Relaxed point defects in MgIn2S4 (I-42m)

Each is one defect in a periodic cell, named by the atoms that it adds and removes. Nearby atoms may have rearranged, and its site needn't be the most stable one. Unless it was free, the lattice is the bulk crystal's, which may come from another functional.

Zn in place of one In atom (In15Mg8S32Zn, charge -1), relaxed in r2SCAN:
56
Lattice="-11.1534 0 0 0 -11.1534 0 -5.5767 -5.5767 11.4464" pbc="T T T"
Mg -5.583 -11.144 0.024
Mg -5.567 -5.569 0.021
Mg -11.143 -11.104 0.055
Mg -11.158 -5.615 0.053
S -4.143 -9.706 1.368
S -9.805 -9.634 1.423
S -1.352 -7.076 1.422
S -7.009 -7.006 1.364
S -9.705 -4.126 1.354
S -4.123 -4.146 1.378
S -7.034 -1.407 1.381
S -1.447 -1.432 1.357
In -8.432 -11.073 2.834
In -2.73 -5.64 2.829
In -2.714 -11.082 2.884
Zn -11.155 -8.356 2.861
In -5.58 -8.361 2.873
In -8.428 -5.626 2.882
In -11.156 -2.787 2.855
In -5.576 -2.776 2.856
S -4.208 -12.476 4.338
S -12.429 -9.71 4.297
S -9.872 -6.997 4.29
S -6.937 -4.234 4.34
S -9.804 -12.502 4.356
S -6.93 -9.805 4.37
S -4.228 -6.91 4.366
S -12.507 -4.221 4.358
Mg -13.888 -8.359 5.662
Mg -8.418 -8.344 5.662
Mg -8.359 -2.787 5.695
Mg -2.794 -2.775 5.695
S -12.51 -12.492 7.077
S -6.931 -12.499 7.081
S -9.808 -9.795 7.091
S -4.205 -9.764 7.073
S -12.504 -6.909 7.095
S -6.954 -6.937 7.074
S -9.803 -4.213 7.081
S -4.228 -4.209 7.083
In -11.154 -13.926 8.579
In -5.581 -13.932 8.59
In -13.949 -11.137 8.574
In -8.361 -11.137 8.584
In -11.157 -8.355 8.585
In -5.576 -8.349 8.578
In -13.947 -5.563 8.589
In -8.369 -5.574 8.58
S -12.586 -15.28 10.085
S -7.022 -15.289 10.078
S -15.282 -12.584 10.077
S -9.711 -12.582 10.083
S -12.588 -9.714 10.087
S -6.984 -9.729 10.085
S -15.312 -6.984 10.09
S -9.72 -7.005 10.093

Zn in place of one In atom (In15Mg8S32Zn, charge +1), loosely relaxed in r2SCAN:
56
Lattice="-11.1534 0 0 0 -11.1534 0 -5.5767 -5.5767 11.4464" pbc="T T T"
Mg -5.605 -5.611 -0.001
S -1.412 -1.704 1.206
S -4.106 -9.717 1.293
S -9.633 -4.149 1.337
S -4.209 -4.097 1.325
S -7.031 -7.09 1.357
S -1.426 -6.957 1.352
S -7.096 -1.349 1.403
S -10.385 -9.915 2.013
In -2.689 -11.281 2.581
In -5.571 -8.449 2.834
In -2.808 -5.512 2.789
Zn -11.136 -7.686 2.872
In -8.274 -5.559 2.865
In -11.107 -2.892 2.859
In -5.574 -2.705 2.853
In -8.391 -11.238 3.077
S -11.809 -9.992 3.54
S -4.125 -12.38 4.27
S -4.191 -6.975 4.27
S -6.942 -9.784 4.417
S -9.776 -6.795 4.379
S -12.54 -4.241 4.363
S -6.815 -4.217 4.364
S -9.823 -12.66 4.47
Mg -2.785 -13.888 5.691
Mg -8.404 -8.298 5.725
Mg -8.315 -2.902 5.779
Mg -3.011 -8.08 6.014
S -12.508 -12.454 7.071
S -6.917 -12.516 7.07
S -9.825 -9.78 7.066
S -4.245 -9.803 7.1
S -12.445 -6.875 7.115
S -6.933 -6.888 7.106
S -9.836 -4.255 7.125
S -4.218 -4.198 7.059
In -8.369 -11.148 8.544
In -11.146 -13.893 8.578
In -5.584 -13.946 8.588
In -13.947 -11.167 8.614
In -11.149 -8.391 8.628
In -5.602 -8.339 8.609
In -8.397 -5.585 8.632
In -13.918 -5.49 8.587
S -7.018 -15.29 10.111
S -12.616 -15.213 10.107
S -15.302 -12.61 10.101
S -9.693 -12.575 10.08
S -12.62 -9.712 10.111
S -7.032 -9.711 10.062
S -15.245 -6.982 10.073
S -9.741 -7.024 10.14
Mg -11.201 -16.699 11.434
Mg -16.722 -11.12 11.435
Mg -5.662 -5.687 11.39

Zn in place of one In atom (In15Mg8S32Zn, charge +3, atomic moments summing to 1.3 μB), loosely relaxed in r2SCAN:
56
Lattice="-11.1534 0 0 0 -11.1534 0 -5.5767 -5.5767 11.4464" pbc="T T T"
S -10.199 -8.817 0.954
S -0.8 -7.896 1.087
S -4.095 -9.647 1.336
S -7.063 -7.074 1.342
S -4.095 -4.188 1.348
S -1.362 -1.324 1.347
S -9.785 -4.226 1.351
S -7.083 -1.374 1.356
In -5.582 -8.373 2.819
In -11.156 -2.779 2.802
In -5.59 -2.787 2.766
In -2.773 -11.1 2.853
In -8.389 -5.622 2.857
In -7.969 -11.479 3.346
In -3.2 -5.24 3.334
Zn -11.2 -8.332 3.401
S -4.231 -12.515 4.281
S -6.926 -4.221 4.294
S -9.848 -12.526 4.426
S -12.468 -9.839 4.401
S -9.833 -6.909 4.387
S -12.466 -4.203 4.412
S -6.866 -9.701 4.485
S -4.275 -7.038 4.466
Mg -13.904 -13.829 5.769
Mg -13.891 -8.441 5.823
Mg -8.419 -8.301 5.822
Mg -8.42 -2.911 5.776
S -6.978 -12.493 6.983
S -4.189 -4.241 6.986
S -12.414 -12.444 7.082
S -9.848 -9.795 7.102
S -4.244 -9.845 7.142
S -12.471 -6.94 7.104
S -6.917 -6.882 7.133
S -9.917 -4.302 7.081
In -5.599 -13.958 8.397
In -8.394 -11.168 8.547
In -13.927 -5.573 8.548
In -11.158 -13.946 8.606
In -13.84 -11.112 8.575
In -11.158 -8.367 8.65
In -5.582 -8.36 8.618
In -8.471 -5.621 8.579
S -7.064 -15.227 9.975
S -15.284 -12.654 9.965
S -12.66 -15.25 10.098
S -9.655 -12.646 10.099
S -7.048 -9.749 10.087
S -15.265 -6.986 10.097
S -12.593 -9.708 10.171
S -9.721 -7.03 10.173
Mg -5.52 -11.164 11.284
Mg -5.631 -5.54 11.27
Mg -11.158 -16.655 11.422
Mg -11.152 -11.234 11.417

Zn in place of one In atom (In15Mg8S32Zn, atomic moments summing to 0.7 μB), relaxed in r2SCAN:
56
Lattice="-11.1534 0 0 0 -11.1534 0 -5.5767 -5.5767 11.4464" pbc="T T T"
Mg -5.571 -11.131 0
S -4.131 -9.685 1.373
S -7.026 -7.026 1.367
S -9.734 -4.151 1.357
S -4.129 -4.153 1.372
S -7.025 -1.401 1.374
S -1.424 -1.408 1.357
S -9.84 -9.672 1.468
S -1.305 -7.029 1.482
In -8.404 -11.103 2.865
In -2.721 -11.082 2.881
Zn -11.147 -8.36 2.891
In -5.581 -8.359 2.887
In -8.427 -5.627 2.878
In -2.763 -5.609 2.87
In -11.157 -2.783 2.863
In -5.577 -2.778 2.853
S -4.214 -12.469 4.333
S -12.406 -9.733 4.31
S -9.896 -6.977 4.306
S -6.934 -4.246 4.337
S -9.807 -12.505 4.364
S -6.934 -9.798 4.382
S -4.226 -6.921 4.382
S -12.503 -4.214 4.368
Mg -2.796 -13.919 5.703
Mg -13.876 -8.363 5.682
Mg -8.431 -8.347 5.68
Mg -8.356 -2.794 5.7
S -12.501 -12.486 7.076
S -6.927 -12.49 7.066
S -9.826 -9.801 7.09
S -4.203 -9.779 7.066
S -12.488 -6.905 7.095
S -6.955 -6.928 7.065
S -9.805 -4.218 7.079
S -4.231 -4.217 7.068
In -11.152 -13.928 8.578
In -5.579 -13.93 8.565
In -13.94 -11.136 8.576
In -8.369 -11.143 8.571
In -11.154 -8.353 8.597
In -5.576 -8.352 8.559
In -13.941 -5.562 8.576
In -8.37 -5.574 8.58
S -12.596 -15.273 10.084
S -7.03 -15.264 10.07
S -15.275 -12.603 10.069
S -9.704 -12.589 10.085
S -12.599 -9.705 10.097
S -7.005 -9.715 10.068
S -15.3 -6.997 10.073
S -9.705 -7.009 10.102
Mg -5.568 -16.684 11.428
Mg -11.156 -11.158 11.445
Mg -5.584 -11.183 11.423

Zn in place of one In atom (In15Mg8S32Zn, charge +2, atomic moments summing to 0.6 μB), loosely relaxed in r2SCAN:
56
Lattice="-11.1534 0 0 0 -11.1534 0 -5.5767 -5.5767 11.4464" pbc="T T T"
S -9.657 -9.636 0.97
S -4.085 -9.623 1.347
S -7.13 -1.295 1.266
S -1.467 -1.332 1.31
S -11.004 -8.218 1.441
S -7.113 -7.03 1.388
S -9.815 -4.312 1.413
S -4.28 -4.05 1.379
In -11.284 -2.831 2.741
In -5.659 -8.427 2.81
In -5.722 -2.563 2.83
In -8.478 -11.128 2.863
In -2.74 -11.038 2.88
In -8.377 -5.609 2.976
In -3.443 -5.174 3.334
Zn -11.107 -8.266 3.74
S -9.954 -12.512 4.25
S -4.192 -12.453 4.323
S -7.016 -9.832 4.332
S -12.575 -4.287 4.337
S -6.93 -4.115 4.344
S -12.504 -9.789 4.52
S -4.403 -7.044 4.46
S -9.734 -6.806 4.667
Mg -13.879 -13.851 5.747
Mg -8.467 -13.887 5.693
Mg -13.98 -8.363 5.832
Mg -8.292 -8.369 5.86
S -12.381 -12.444 7.022
S -6.998 -12.443 7.008
S -4.184 -4.245 6.963
S -9.794 -9.794 7.144
S -4.298 -9.83 7.087
S -12.5 -6.907 7.091
S -9.88 -4.202 7.056
S -6.865 -6.919 7.18
In -5.609 -13.95 8.375
In -13.877 -11.132 8.475
In -8.434 -5.563 8.531
In -11.152 -13.901 8.605
In -8.384 -11.175 8.63
In -11.167 -8.348 8.614
In -13.948 -5.554 8.562
In -5.58 -8.422 8.667
S -15.166 -12.738 9.859
S -7.078 -15.187 9.959
S -12.6 -15.273 10.081
S -12.659 -9.688 10.078
S -15.258 -7.023 10.096
S -9.694 -7.015 10.101
S -9.739 -12.576 10.159
S -6.964 -9.845 10.19
Mg -16.472 -11.295 11.218
Mg -5.726 -5.611 11.169
Mg -11.099 -16.665 11.412
Mg -11.261 -11.151 11.443
